Relaxed structures from a DFT study of these cases:
- a 2-atom Rh cluster on θ-TaN(0001), with a full layer of NH in the places of the next N
- a single Rh adatom on θ-TaN(0001), with a full layer of NH in the places of the next N
- a 3-atom Rh cluster on θ-TaN(0001), with a full layer of NH in the places of the next N
- a 4-atom Rh cluster on θ-TaN(0001), with a full layer of NH in the places of the next N
- a 5-atom Rh cluster on θ-TaN(0001), with a full layer of NH in the places of the next N
- a 6-atom Rh cluster on θ-TaN(0001), with a full layer of NH in the places of the next N

They can include metastable forms and reference structures, such as a clean host or a free molecule. Learned potentials proposed many of the starting structures, and made any amorphous part.

A slab (H12N48RhTa48), relaxed in PBEsol with the first 36 atoms held:
109
Lattice="10.1499 0 0 -5.0749 8.79 0 0 0 29.4" pbc="T T F"
Ta 0 0 2
Ta 5.075 0 2
Ta 2.537 1.465 2
Ta 7.612 1.465 2
Ta 0 2.93 2
Ta 5.075 2.93 2
Ta -2.538 4.395 2
Ta 2.537 4.395 2
Ta 0 5.86 2
Ta 5.075 5.86 2
Ta -2.538 7.325 2
Ta 2.537 7.325 2
N 3.383 0 3.44
N 8.458 0 3.44
N 0.846 1.465 3.44
N 5.921 1.465 3.44
N -1.692 2.93 3.44
N 3.383 2.93 3.44
N 0.846 4.395 3.44
N 5.921 4.395 3.44
N -1.692 5.86 3.44
N 3.383 5.86 3.44
N -4.229 7.325 3.44
N 0.846 7.325 3.44
Ta 0 0 4.88
Ta 5.075 0 4.88
Ta 2.537 1.465 4.88
Ta 7.612 1.465 4.88
Ta 0 2.93 4.88
Ta 5.075 2.93 4.88
Ta -2.538 4.395 4.88
Ta 2.537 4.395 4.88
Ta 0 5.86 4.88
Ta 5.075 5.86 4.88
Ta -2.538 7.325 4.88
Ta 2.537 7.325 4.88
N 3.385 0.001 6.307
N 8.459 0.001 6.316
N 0.844 1.465 6.316
N 5.927 1.465 6.313
N -1.691 2.929 6.316
N 3.385 2.929 6.307
N 0.842 4.389 6.313
N 5.92 4.397 6.307
N -1.693 5.861 6.307
N 3.382 5.859 6.307
N -4.233 7.33 6.313
N 0.845 7.323 6.307
Ta -0.004 0.006 7.771
Ta 2.536 1.465 7.754
Ta 7.619 1.465 7.771
Ta -0.004 2.924 7.772
Ta 5.08 2.931 7.752
Ta -2.537 4.394 7.754
Ta 2.536 4.389 7.752
Ta -0.004 5.856 7.752
Ta 5.071 5.864 7.752
Ta -2.539 7.33 7.752
Ta 2.538 7.326 7.754
Ta 0.005 8.789 7.752
N 3.399 0.005 9.148
N 3.399 2.925 9.148
N 5.917 4.411 9.148
N 3.371 5.849 9.148
N -1.704 5.871 9.148
N 0.842 7.309 9.148
N 0.849 1.465 9.183
N 5.935 1.465 9.167
N -1.694 2.933 9.183
N 0.838 4.382 9.167
N -4.237 7.338 9.167
N 3.381 8.787 9.183
Ta 2.597 1.465 10.59
Ta 5.095 2.935 10.608
Ta -2.567 4.447 10.59
Ta 2.531 4.375 10.608
Ta -0.015 5.845 10.608
Ta 5.06 5.875 10.608
Ta -2.544 7.345 10.608
Ta 2.508 7.274 10.59
Ta 0.02 8.785 10.608
Ta 7.592 1.465 10.658
Ta 0.01 2.948 10.658
Ta -5.065 8.772 10.658
N 3.412 0.001 11.839
N 3.412 2.929 11.839
N 5.907 4.42 11.839
N 3.368 5.836 11.839
N -1.707 5.885 11.839
N 0.832 7.3 11.839
N 0.973 1.466 11.949
N 5.89 1.465 11.861
N -1.755 3.041 11.949
N 0.861 4.422 11.861
N -4.214 7.299 11.861
N 3.32 8.679 11.95
Rh -0.846 1.465 12.723
H 1.663 1.467 12.718
H -2.099 3.639 12.718
H 2.976 8.083 12.719
H 5.885 1.465 12.881
H 3.449 2.945 12.859
H 0.863 4.425 12.881
H 5.874 4.442 12.859
H 3.364 5.795 12.859
H -1.711 5.925 12.859
H -4.212 7.295 12.881
H 0.799 7.276 12.859
H -1.627 8.774 12.859

A slab (H12N48RhTa48), relaxed in PBEsol with the first 36 atoms held:
109
Lattice="10.1499 0 0 -5.0749 8.79 0 0 0 29.4" pbc="T T F"
Ta 0 0 2
Ta 5.075 0 2
Ta 2.537 1.465 2
Ta 7.612 1.465 2
Ta 0 2.93 2
Ta 5.075 2.93 2
Ta -2.538 4.395 2
Ta 2.537 4.395 2
Ta 0 5.86 2
Ta 5.075 5.86 2
Ta -2.538 7.325 2
Ta 2.537 7.325 2
N 3.383 0 3.44
N 8.458 0 3.44
N 0.846 1.465 3.44
N 5.921 1.465 3.44
N -1.692 2.93 3.44
N 3.383 2.93 3.44
N 0.846 4.395 3.44
N 5.921 4.395 3.44
N -1.692 5.86 3.44
N 3.383 5.86 3.44
N -4.229 7.325 3.44
N 0.846 7.325 3.44
Ta 0 0 4.88
Ta 5.075 0 4.88
Ta 2.537 1.465 4.88
Ta 7.612 1.465 4.88
Ta 0 2.93 4.88
Ta 5.075 2.93 4.88
Ta -2.538 4.395 4.88
Ta 2.537 4.395 4.88
Ta 0 5.86 4.88
Ta 5.075 5.86 4.88
Ta -2.538 7.325 4.88
Ta 2.537 7.325 4.88
N 3.38 0.005 6.313
N 0.846 1.466 6.316
N 5.923 1.466 6.307
N -1.685 2.93 6.313
N 3.382 2.93 6.316
N 0.846 4.394 6.316
N 5.923 4.394 6.307
N -1.692 5.862 6.307
N 3.38 5.854 6.313
N 0.844 7.327 6.307
N 5.919 7.324 6.307
N 3.383 8.788 6.307
Ta 0 0.001 7.754
Ta 5.073 0.006 7.752
Ta 2.534 1.471 7.772
Ta 7.618 1.464 7.752
Ta 0.007 2.93 7.772
Ta 5.074 2.93 7.754
Ta -2.532 4.396 7.752
Ta 2.534 4.389 7.772
Ta 0 5.859 7.754
Ta 5.073 5.854 7.752
Ta -2.542 7.329 7.752
Ta 2.533 7.321 7.752
N 5.936 1.47 9.148
N 5.936 4.391 9.148
N -1.696 5.876 9.148
N 0.834 7.336 9.148
N 5.909 7.314 9.148
N 3.379 8.774 9.148
N 3.376 0.012 9.167
N 0.844 1.462 9.183
N -1.677 2.93 9.167
N 3.386 2.93 9.183
N 0.844 4.398 9.183
N 3.376 5.848 9.167
Ta 5.069 0.02 10.608
Ta 7.633 1.46 10.608
Ta 5.135 2.93 10.59
Ta -2.517 4.4 10.608
Ta 5.069 5.84 10.608
Ta -0.03 5.912 10.59
Ta -2.552 7.34 10.608
Ta 2.523 7.31 10.608
Ta 5.045 8.738 10.59
Ta 2.548 1.447 10.658
Ta -0.021 2.93 10.658
Ta 2.548 4.413 10.658
N 5.949 1.465 11.839
N 5.949 4.395 11.839
N -1.706 5.885 11.839
N 0.831 7.35 11.839
N 5.906 7.3 11.839
N 3.369 8.765 11.839
N 0.782 1.354 11.95
N 3.511 2.93 11.95
N 8.427 2.93 11.861
N 0.782 4.506 11.95
N 3.398 5.886 11.861
N -1.676 8.763 11.861
H 0.436 0.756 12.717
Rh 1.691 2.93 12.722
H 4.202 2.93 12.717
H 0.436 5.105 12.718
H 5.986 1.448 12.859
H 8.423 2.93 12.881
H 5.986 4.411 12.859
H -1.739 5.909 12.859
H 3.4 5.89 12.881
H 5.902 7.26 12.86
H 0.827 7.39 12.859
H 3.336 8.741 12.86
H -1.675 8.76 12.881

A slab (H12N48RhTa48, net moment 0.5 μB), relaxed in r2SCAN+rVV10 with the first 36 atoms held:
109
Lattice="10.1499 0 0 -5.0749 8.79 0 0 0 29.4" pbc="T T F"
Ta 0 0 2
Ta 5.075 0 2
Ta 2.537 1.465 2
Ta 7.612 1.465 2
Ta 0 2.93 2
Ta 5.075 2.93 2
Ta -2.538 4.395 2
Ta 2.537 4.395 2
Ta 0 5.86 2
Ta 5.075 5.86 2
Ta -2.538 7.325 2
Ta 2.537 7.325 2
N 3.383 0 3.44
N 8.458 0 3.44
N 0.846 1.465 3.44
N 5.921 1.465 3.44
N -1.692 2.93 3.44
N 3.383 2.93 3.44
N 0.846 4.395 3.44
N 5.921 4.395 3.44
N -1.692 5.86 3.44
N 3.383 5.86 3.44
N -4.229 7.325 3.44
N 0.846 7.325 3.44
Ta 0 0 4.88
Ta 5.075 0 4.88
Ta 2.537 1.465 4.88
Ta 7.612 1.465 4.88
Ta 0 2.93 4.88
Ta 5.075 2.93 4.88
Ta -2.538 4.395 4.88
Ta 2.537 4.395 4.88
Ta 0 5.86 4.88
Ta 5.075 5.86 4.88
Ta -2.538 7.325 4.88
Ta 2.537 7.325 4.88
N 3.381 0.003 6.317
N 0.846 1.466 6.318
N 5.922 1.465 6.314
N -1.688 2.93 6.317
N 3.382 2.93 6.318
N 0.846 4.394 6.318
N 5.922 4.395 6.314
N -1.692 5.861 6.314
N 3.381 5.857 6.317
N 0.845 7.326 6.314
N 5.92 7.324 6.314
N 3.382 8.789 6.314
Ta 5.073 0.004 7.767
Ta 10.149 -0.001 7.766
Ta 2.535 1.469 7.778
Ta 7.616 1.465 7.767
Ta 0.005 2.93 7.778
Ta 5.076 2.93 7.766
Ta -2.534 4.395 7.767
Ta 2.535 4.391 7.778
Ta -0.001 5.861 7.766
Ta 5.073 5.856 7.767
Ta -2.54 7.329 7.767
Ta 2.535 7.322 7.767
N 3.374 0.016 9.184
N 0.845 1.464 9.186
N 5.93 1.469 9.17
N -1.674 2.93 9.183
N 3.385 2.93 9.186
N 0.845 4.396 9.186
N 5.93 4.391 9.17
N 3.374 5.844 9.184
N -1.694 5.87 9.17
N 0.837 7.332 9.17
N 5.912 7.318 9.17
N 3.381 8.78 9.17
Ta 5.072 0.009 10.635
Ta 7.622 1.462 10.634
Ta 5.109 2.93 10.616
Ta -2.528 4.398 10.634
Ta -0.017 5.888 10.616
Ta 5.072 5.85 10.635
Ta -2.545 7.332 10.635
Ta 2.53 7.318 10.635
Ta 5.058 8.762 10.616
Ta 2.538 1.464 10.672
Ta -0.004 2.93 10.671
Ta 2.538 4.396 10.672
N 5.929 1.467 11.869
N 3.439 2.93 11.949
N 8.446 2.93 11.886
N 5.929 4.393 11.869
N -1.695 5.868 11.869
N 3.389 5.87 11.886
N 0.84 7.331 11.869
N 5.914 7.319 11.869
N -1.686 8.78 11.886
N 3.38 8.782 11.869
N 0.819 1.42 11.951
N 0.819 4.44 11.951
H 0.509 0.878 12.759
H 4.06 2.93 12.76
H 0.509 4.982 12.759
H 5.965 1.458 12.881
H 8.426 2.93 12.898
H 5.965 4.401 12.881
H -1.721 5.896 12.881
H 3.399 5.888 12.898
H 5.904 7.282 12.881
H 0.829 7.368 12.881
H -1.676 8.762 12.898
H 3.354 8.753 12.881
Rh 1.697 2.93 13.186

A slab (H12N48RhTa48, net moment 2.7 μB), relaxed in RPBE with the first 36 atoms held:
109
Lattice="10.1499 0 0 -5.0749 8.79 0 0 0 29.4" pbc="T T F"
Ta 0 0 2
Ta 5.075 0 2
Ta 2.537 1.465 2
Ta 7.612 1.465 2
Ta 0 2.93 2
Ta 5.075 2.93 2
Ta -2.538 4.395 2
Ta 2.537 4.395 2
Ta 0 5.86 2
Ta 5.075 5.86 2
Ta -2.538 7.325 2
Ta 2.537 7.325 2
N 3.383 0 3.44
N 8.458 0 3.44
N 0.846 1.465 3.44
N 5.921 1.465 3.44
N -1.692 2.93 3.44
N 3.383 2.93 3.44
N 0.846 4.395 3.44
N 5.921 4.395 3.44
N -1.692 5.86 3.44
N 3.383 5.86 3.44
N -4.229 7.325 3.44
N 0.846 7.325 3.44
Ta 0 0 4.88
Ta 5.075 0 4.88
Ta 2.537 1.465 4.88
Ta 7.612 1.465 4.88
Ta 0 2.93 4.88
Ta 5.075 2.93 4.88
Ta -2.538 4.395 4.88
Ta 2.537 4.395 4.88
Ta 0 5.86 4.88
Ta 5.075 5.86 4.88
Ta -2.538 7.325 4.88
Ta 2.537 7.325 4.88
N 3.381 0.003 6.338
N 0.846 1.466 6.34
N 5.922 1.465 6.335
N -1.688 2.93 6.338
N 3.382 2.93 6.339
N 0.846 4.394 6.339
N 5.922 4.395 6.335
N -1.692 5.861 6.335
N 3.381 5.857 6.338
N 0.845 7.326 6.335
N 5.92 7.324 6.335
N 3.383 8.789 6.335
Ta 0 0 7.811
Ta 5.073 0.004 7.811
Ta 2.535 1.469 7.822
Ta 7.616 1.465 7.811
Ta 0.005 2.93 7.822
Ta 5.074 2.93 7.811
Ta -2.534 4.395 7.811
Ta 2.535 4.391 7.822
Ta 0 5.86 7.811
Ta 5.073 5.856 7.811
Ta -2.54 7.328 7.811
Ta 2.535 7.322 7.811
N 3.375 0.015 9.249
N 5.929 1.468 9.235
N -1.675 2.93 9.249
N 5.929 4.392 9.235
N 3.375 5.845 9.249
N -1.693 5.869 9.235
N 0.839 7.331 9.235
N 5.914 7.319 9.235
N 3.382 8.781 9.235
N 0.845 1.463 9.252
N 3.385 2.93 9.252
N 0.845 4.397 9.252
Ta 5.072 0.011 10.722
Ta 7.623 1.462 10.722
Ta 5.105 2.93 10.706
Ta -2.527 4.398 10.722
Ta 5.072 5.849 10.722
Ta -0.016 5.886 10.706
Ta -2.545 7.333 10.722
Ta 2.529 7.317 10.722
Ta 5.059 8.764 10.706
Ta 2.539 1.462 10.763
Ta -0.004 2.93 10.763
Ta 2.539 4.398 10.763
N 5.93 1.467 11.979
N 8.442 2.93 11.997
N 5.93 4.393 11.979
N -1.695 5.869 11.979
N 3.391 5.874 11.997
N 0.839 7.332 11.979
N 5.914 7.318 11.979
N -1.684 8.776 11.997
N 3.38 8.781 11.979
N 0.825 1.429 12.071
N 3.424 2.93 12.071
N 0.825 4.431 12.071
H 0.512 0.887 12.884
H 4.05 2.93 12.884
H 0.512 4.973 12.884
H 5.968 1.456 12.997
H 8.417 2.93 13.014
H 5.968 4.404 12.997
H -1.723 5.896 12.997
H 3.403 5.895 13.014
H 5.905 7.28 12.997
H 0.83 7.37 12.997
H -1.672 8.755 13.014
H 3.352 8.754 12.997
Rh 1.691 2.93 13.346

A slab (H12N48Rh2Ta48), relaxed in PBEsol with the first 36 atoms held:
110
Lattice="10.1499 0 0 -5.0749 8.79 0 0 0 29.4" pbc="T T F"
Ta 0 0 2
Ta 5.075 0 2
Ta 2.537 1.465 2
Ta 7.612 1.465 2
Ta 0 2.93 2
Ta 5.075 2.93 2
Ta -2.538 4.395 2
Ta 2.537 4.395 2
Ta 0 5.86 2
Ta 5.075 5.86 2
Ta -2.538 7.325 2
Ta 2.537 7.325 2
N 3.383 0 3.44
N 8.458 0 3.44
N 0.846 1.465 3.44
N 5.921 1.465 3.44
N -1.692 2.93 3.44
N 3.383 2.93 3.44
N 0.846 4.395 3.44
N 5.921 4.395 3.44
N -1.692 5.86 3.44
N 3.383 5.86 3.44
N -4.229 7.325 3.44
N 0.846 7.325 3.44
Ta 0 0 4.88
Ta 5.075 0 4.88
Ta 2.537 1.465 4.88
Ta 7.612 1.465 4.88
Ta 0 2.93 4.88
Ta 5.075 2.93 4.88
Ta -2.538 4.395 4.88
Ta 2.537 4.395 4.88
Ta 0 5.86 4.88
Ta 5.075 5.86 4.88
Ta -2.538 7.325 4.88
Ta 2.537 7.325 4.88
N 3.384 0 6.312
N 0.848 1.464 6.31
N 5.919 1.464 6.31
N -1.69 2.93 6.308
N 3.383 2.931 6.311
N 0.845 4.397 6.309
N 5.918 4.393 6.31
N -1.692 5.859 6.309
N 3.382 5.862 6.31
N 0.845 7.327 6.312
N 5.92 7.325 6.308
N 3.384 8.789 6.309
Ta 5.072 0.001 7.763
Ta 2.543 1.464 7.764
Ta 7.612 1.462 7.751
Ta 0.005 2.93 7.754
Ta 5.071 2.925 7.759
Ta 2.536 4.397 7.756
Ta 7.609 4.388 7.753
Ta -0.004 5.863 7.759
Ta 5.071 5.857 7.755
Ta -2.538 7.321 7.756
Ta 2.534 7.33 7.76
Ta -5.07 8.789 7.756
N -1.682 2.919 9.146
N 3.392 0.001 9.177
N 8.467 0.006 9.155
N 0.864 1.466 9.164
N 5.915 1.453 9.176
N 3.38 2.939 9.169
N 0.847 4.406 9.157
N 5.907 4.377 9.165
N -1.696 5.846 9.15
N 3.368 5.867 9.157
N 0.833 7.348 9.179
N 5.916 7.319 9.152
Ta 2.553 1.48 10.631
Ta 7.657 1.474 10.594
Ta 0.021 2.931 10.611
Ta 5.065 2.939 10.631
Ta 2.521 4.431 10.612
Ta 7.606 4.368 10.607
Ta -0.019 5.863 10.619
Ta 5.056 5.852 10.611
Ta -2.556 7.269 10.604
Ta 2.532 7.344 10.622
Ta -5.062 8.787 10.617
Ta 5.062 0.005 10.652
N -1.67 2.933 11.84
N 5.933 4.422 11.85
N -1.71 5.817 11.845
N 5.899 7.308 11.842
N 8.471 0.006 11.851
N 0.84 1.463 11.859
N 5.976 1.474 11.893
N 0.839 4.395 11.856
N 3.378 5.88 11.856
N 0.848 7.251 11.924
N -1.885 8.687 11.944
N 3.372 2.932 11.964
H 2.454 0.141 12.633
H 6.775 1.326 12.564
H 2.866 3.52 12.658
H 0.795 1.527 12.878
H -1.666 2.948 12.862
H 0.769 4.436 12.875
H 5.961 4.43 12.873
H -1.73 5.839 12.867
H 3.435 5.885 12.877
H 1.223 6.987 12.851
H 5.927 7.28 12.863
H 3.454 8.786 12.872
Rh 4.649 1.955 13.266
Rh -0.472 8.408 13.337

A slab (H12N48Rh2Ta48), relaxed in PBEsol with the first 36 atoms held:
110
Lattice="10.1499 0 0 -5.0749 8.79 0 0 0 29.4" pbc="T T F"
Ta 0 0 2
Ta 5.075 0 2
Ta 2.537 1.465 2
Ta 7.612 1.465 2
Ta 0 2.93 2
Ta 5.075 2.93 2
Ta -2.538 4.395 2
Ta 2.537 4.395 2
Ta 0 5.86 2
Ta 5.075 5.86 2
Ta -2.538 7.325 2
Ta 2.537 7.325 2
N 3.383 0 3.44
N 8.458 0 3.44
N 0.846 1.465 3.44
N 5.921 1.465 3.44
N -1.692 2.93 3.44
N 3.383 2.93 3.44
N 0.846 4.395 3.44
N 5.921 4.395 3.44
N -1.692 5.86 3.44
N 3.383 5.86 3.44
N -4.229 7.325 3.44
N 0.846 7.325 3.44
Ta 0 0 4.88
Ta 5.075 0 4.88
Ta 2.537 1.465 4.88
Ta 7.612 1.465 4.88
Ta 0 2.93 4.88
Ta 5.075 2.93 4.88
Ta -2.538 4.395 4.88
Ta 2.537 4.395 4.88
Ta 0 5.86 4.88
Ta 5.075 5.86 4.88
Ta -2.538 7.325 4.88
Ta 2.537 7.325 4.88
N 3.381 0.004 6.302
N 8.46 0.005 6.316
N 0.841 1.469 6.318
N 5.924 1.469 6.316
N -1.692 2.929 6.324
N 3.389 2.928 6.309
N 0.842 4.387 6.312
N 5.926 4.392 6.318
N -1.697 5.853 6.312
N 3.387 5.86 6.302
N 0.845 7.324 6.302
N 5.916 7.329 6.309
Ta 5.072 0.001 7.738
Ta 2.541 4.393 7.743
Ta -0.003 5.856 7.744
Ta -2.541 7.328 7.743
Ta 2.539 7.324 7.737
Ta -0.003 0.011 7.766
Ta 2.532 1.471 7.751
Ta 7.615 1.469 7.777
Ta -0.007 2.93 7.79
Ta 5.086 2.932 7.765
Ta -2.534 4.389 7.788
Ta 5.083 5.859 7.75
N 3.38 0.007 9.131
N 3.391 5.861 9.13
N 0.838 7.312 9.128
N 0.835 1.486 9.187
N 5.913 1.456 9.159
N 3.398 2.926 9.15
N 0.851 4.398 9.156
N 5.946 4.398 9.187
N -1.692 5.867 9.154
N 5.91 7.336 9.151
N 3.38 8.779 9.16
N 8.456 2.929 9.257
Ta 7.527 1.317 10.643
Ta 2.55 1.489 10.589
Ta 2.567 4.396 10.579
Ta 0.009 5.877 10.585
Ta 5.089 5.882 10.588
Ta 2.515 7.287 10.568
Ta -2.551 7.351 10.58
Ta -0.021 8.754 10.569
Ta 5.062 2.92 10.652
Ta 0.032 3.019 10.726
Ta -2.486 4.469 10.715
Ta 5.073 8.773 10.654
N 3.381 0.007 11.817
N 3.381 2.935 11.846
N 0.955 4.475 11.835
N 3.39 5.86 11.815
N -1.679 5.987 11.834
N -4.223 7.324 11.846
N 0.84 7.315 11.819
N 0.967 1.383 11.948
N 5.795 4.455 11.944
N 5.765 1.401 11.953
N 3.4 8.617 11.952
Rh 9.147 1.638 12.603
Rh 7.022 2.883 12.595
N -1.295 3.572 12.592
H 5.392 0.943 12.791
H 3.357 5.829 12.836
H 0.836 7.306 12.84
H 3.184 8.062 12.785
H -1.704 8.753 12.838
H 1.42 1.235 12.857
H 3.371 2.935 12.866
H 1.011 4.498 12.853
H 5.45 4.775 12.856
H -1.699 6.042 12.853
H -4.221 7.316 12.867
H -0.898 4.266 13.236

A slab (H12N48Rh2Ta48, net moment 2.7 μB), relaxed in PBEsol with the first 36 atoms held:
110
Lattice="10.1499 0 0 -5.0749 8.79 0 0 0 29.4" pbc="T T F"
Ta 0 0 2
Ta 5.075 0 2
Ta 2.537 1.465 2
Ta 7.612 1.465 2
Ta 0 2.93 2
Ta 5.075 2.93 2
Ta -2.538 4.395 2
Ta 2.537 4.395 2
Ta 0 5.86 2
Ta 5.075 5.86 2
Ta -2.538 7.325 2
Ta 2.537 7.325 2
N 3.383 0 3.44
N 8.458 0 3.44
N 0.846 1.465 3.44
N 5.921 1.465 3.44
N -1.692 2.93 3.44
N 3.383 2.93 3.44
N 0.846 4.395 3.44
N 5.921 4.395 3.44
N -1.692 5.86 3.44
N 3.383 5.86 3.44
N -4.229 7.325 3.44
N 0.846 7.325 3.44
Ta 0 0 4.88
Ta 5.075 0 4.88
Ta 2.537 1.465 4.88
Ta 7.612 1.465 4.88
Ta 0 2.93 4.88
Ta 5.075 2.93 4.88
Ta -2.538 4.395 4.88
Ta 2.537 4.395 4.88
Ta 0 5.86 4.88
Ta 5.075 5.86 4.88
Ta -2.538 7.325 4.88
Ta 2.537 7.325 4.88
N 3.384 0 6.311
N 8.459 0.001 6.308
N 0.845 1.466 6.308
N 5.919 1.463 6.311
N 3.384 2.931 6.308
N 8.456 2.929 6.31
N 0.845 4.395 6.31
N 5.921 4.393 6.31
N -1.693 5.859 6.309
N 3.384 5.86 6.308
N -4.229 7.325 6.31
N 0.845 7.327 6.311
Ta 0.001 0.001 7.757
Ta 2.539 1.465 7.756
Ta 7.61 1.463 7.759
Ta -0.004 2.931 7.757
Ta 5.074 2.928 7.759
Ta -2.538 4.395 7.757
Ta 2.537 4.397 7.757
Ta -0.001 5.863 7.754
Ta 5.078 5.857 7.757
Ta -2.534 7.326 7.754
Ta 2.536 7.326 7.756
Ta -0.001 8.789 7.764
N -1.683 5.875 9.123
N 3.384 0.002 9.157
N 0.843 1.472 9.157
N 5.912 1.45 9.171
N 3.375 2.937 9.157
N 8.455 2.925 9.159
N 0.836 4.405 9.163
N 5.918 4.39 9.159
N 3.39 5.862 9.157
N -4.216 7.322 9.163
N 0.847 7.326 9.157
N 3.392 8.786 9.157
Ta 5.074 -0.001 10.647
Ta 7.603 1.449 10.619
Ta 2.526 1.493 10.602
Ta -0.006 2.93 10.613
Ta 5.065 2.915 10.619
Ta 2.529 4.405 10.614
Ta 7.596 4.368 10.641
Ta -0.001 5.869 10.625
Ta 5.078 5.855 10.613
Ta -2.53 7.33 10.626
Ta 2.57 7.33 10.601
Ta -5.063 8.788 10.614
N 0.845 1.47 11.844
N 3.374 2.937 11.841
N 8.459 2.897 11.846
N 0.846 4.379 11.842
N 5.891 4.379 11.846
N -1.759 5.752 11.783
N 3.388 5.862 11.844
N 5.906 7.318 11.843
N 3.394 8.787 11.841
N 3.355 0.028 11.894
N 5.921 1.466 11.865
N 0.883 7.317 11.893
H 3.065 0.37 12.823
H 1.355 7.224 12.807
H 0.812 1.504 12.863
H 5.923 1.472 12.886
H -1.696 2.969 12.864
H 3.355 2.967 12.861
H 0.776 4.437 12.862
H 5.955 4.406 12.864
H 3.432 5.848 12.864
H -4.175 7.29 12.863
H 3.428 8.786 12.861
Rh -0.991 7.032 13.006
H -1.913 5.459 14.742
Rh -1.038 6.633 15.254

A slab (H12N48Rh2Ta48, net moment 2.8 μB), relaxed in PBEsol with the first 36 atoms held:
110
Lattice="10.1499 0 0 -5.0749 8.79 0 0 0 29.4" pbc="T T F"
Ta 0 0 2
Ta 5.075 0 2
Ta 2.537 1.465 2
Ta 7.612 1.465 2
Ta 0 2.93 2
Ta 5.075 2.93 2
Ta -2.538 4.395 2
Ta 2.537 4.395 2
Ta 0 5.86 2
Ta 5.075 5.86 2
Ta -2.538 7.325 2
Ta 2.537 7.325 2
N 3.383 0 3.44
N 8.458 0 3.44
N 0.846 1.465 3.44
N 5.921 1.465 3.44
N -1.692 2.93 3.44
N 3.383 2.93 3.44
N 0.846 4.395 3.44
N 5.921 4.395 3.44
N -1.692 5.86 3.44
N 3.383 5.86 3.44
N -4.229 7.325 3.44
N 0.846 7.325 3.44
Ta 0 0 4.88
Ta 5.075 0 4.88
Ta 2.537 1.465 4.88
Ta 7.612 1.465 4.88
Ta 0 2.93 4.88
Ta 5.075 2.93 4.88
Ta -2.538 4.395 4.88
Ta 2.537 4.395 4.88
Ta 0 5.86 4.88
Ta 5.075 5.86 4.88
Ta -2.538 7.325 4.88
Ta 2.537 7.325 4.88
N 3.387 0 6.311
N 8.457 0 6.313
N 0.846 1.464 6.308
N 5.922 1.465 6.311
N 3.382 2.931 6.308
N 8.456 2.927 6.311
N 0.845 4.393 6.307
N 5.92 4.397 6.307
N -1.693 5.859 6.308
N 3.381 5.863 6.311
N -4.228 7.326 6.308
N 0.847 7.325 6.311
Ta 0 0 7.757
Ta 5.081 0 7.762
Ta 2.541 1.465 7.756
Ta 7.61 1.461 7.765
Ta -0.001 2.925 7.755
Ta 5.074 2.929 7.753
Ta 2.533 4.398 7.755
Ta 7.608 4.391 7.755
Ta -0.001 5.861 7.753
Ta 5.074 5.865 7.755
Ta -2.534 7.324 7.756
Ta 2.535 7.329 7.765
N 3.409 0 9.164
N 8.464 0 9.16
N 0.857 1.46 9.156
N 5.916 1.467 9.166
N 3.377 2.938 9.153
N 8.451 2.919 9.163
N 0.838 4.386 9.151
N 5.913 4.404 9.151
N -1.698 5.852 9.153
N 3.377 5.87 9.164
N -4.218 7.33 9.156
N 0.841 7.322 9.166
Ta 0.029 0 10.606
Ta 5.084 -0.001 10.637
Ta 2.554 1.458 10.617
Ta 7.626 1.468 10.643
Ta -0.005 2.915 10.611
Ta 5.045 2.966 10.591
Ta 2.531 4.405 10.614
Ta 7.605 4.384 10.614
Ta -0.03 5.824 10.591
Ta 5.07 5.874 10.612
Ta -2.521 7.332 10.618
Ta 2.551 7.322 10.643
N 0.853 1.466 11.842
N 3.38 2.944 11.837
N 0.838 4.374 11.838
N 5.913 4.415 11.838
N -1.696 5.845 11.837
N -4.222 7.324 11.843
N 3.393 0 11.85
N 8.49 0 11.924
N 5.936 1.598 11.89
N -1.686 2.941 11.855
N 3.389 5.849 11.856
N 0.865 7.193 11.892
H 8.973 0.003 12.832
H 5.7 2.118 12.763
H 0.634 6.654 12.753
H 3.572 0.004 12.894
H 0.916 1.471 12.862
H 3.39 2.911 12.86
H -1.684 2.953 12.876
H 0.831 4.345 12.86
H 5.905 4.437 12.859
H 3.39 5.839 12.877
H -1.69 5.875 12.859
H -4.161 7.318 12.862
Rh 6.534 0.001 13.01
Rh 5.022 0.037 14.688
